Relaxed crystal structures

Sr3ZnRhO6 (R-3c), relaxed in r2SCAN:
{"group": "R-3c", "cell": {"a": 9.604, "c": 11.096}, "sites": [["Sr", "18e", 0.3652, 0, 0.25], ["Zn", "6a", 0, 0, 0.25], ["Rh", "6b", 0, 0, 0], ["O", "36f", 0.0202, 0.1724, 0.3873]]}

Sr3ZnPtO6 (R-3c), relaxed in r2SCAN:
{"group": "R-3c", "cell": {"a": 9.601, "c": 11.245}, "sites": [["Sr", "18e", 0.3643, 0, 0.25], ["Zn", "6a", 0, 0, 0.25], ["Pt", "6b", 0, 0, 0], ["O", "36f", 0.0202, 0.1727, 0.3861]]}

Sr5Re2O12 (R-3), relaxed in r2SCAN:
{"group": "R-3", "cell": {"a": 5.699, "c": 29.012}, "sites": [["Sr", "3a", 0, 0, 0], ["Sr", "6c", 0, 0, 0.137], ["Sr", "6c", 0, 0, 0.2717], ["Re", "6c", 0, 0, 0.4253], ["O", "18f", 0.2506, 0.3668, 0.0533], ["O", "18f", 0.4305, 0.9799, 0.1258]]}

Sr2WO5 (C2/m), relaxed in r2SCAN:
{"group": "C2/m", "cell": {"a": 12.375, "b": 5.61, "c": 7.048, "beta": 117.7}, "sites": [["W", "4i", 0.1856, 0, 0.766], ["Sr", "4i", 0.8338, 0, 0.7461], ["Sr", "4i", 0.5358, 0, 0.7668], ["O", "4e", 0.25, 0.25, 0], ["O", "4i", 0.3532, 0, 0.8176], ["O", "4i", 0.0516, 0, 0.8256], ["O", "8j", 0.1369, 0.2433, 0.5688]]}

Sr2ReO5 (C2/m), relaxed in r2SCAN:
{"group": "C2/m", "cell": {"a": 12.392, "b": 5.558, "c": 7.013, "beta": 117.68}, "sites": [["Re", "4i", 0.1879, 0, 0.7756], ["Sr", "4i", 0.8323, 0, 0.7341], ["Sr", "4i", 0.5344, 0, 0.7628], ["O", "4e", 0.25, 0.25, 0], ["O", "4i", 0.3531, 0, 0.8173], ["O", "4i", 0.0527, 0, 0.8289], ["O", "8j", 0.1364, 0.2405, 0.5672]]}

Sr2OsO5 (C2/m), relaxed in r2SCAN:
{"group": "C2/m", "cell": {"a": 12.306, "b": 5.574, "c": 7, "beta": 117.38}, "sites": [["Os", "4i", 0.1877, 0, 0.7726], ["Sr", "4i", 0.8309, 0, 0.736], ["Sr", "4i", 0.538, 0, 0.7652], ["O", "4e", 0.25, 0.25, 0], ["O", "4i", 0.3532, 0, 0.8158], ["O", "4i", 0.0529, 0, 0.8282], ["O", "8j", 0.1356, 0.2395, 0.5619]]}
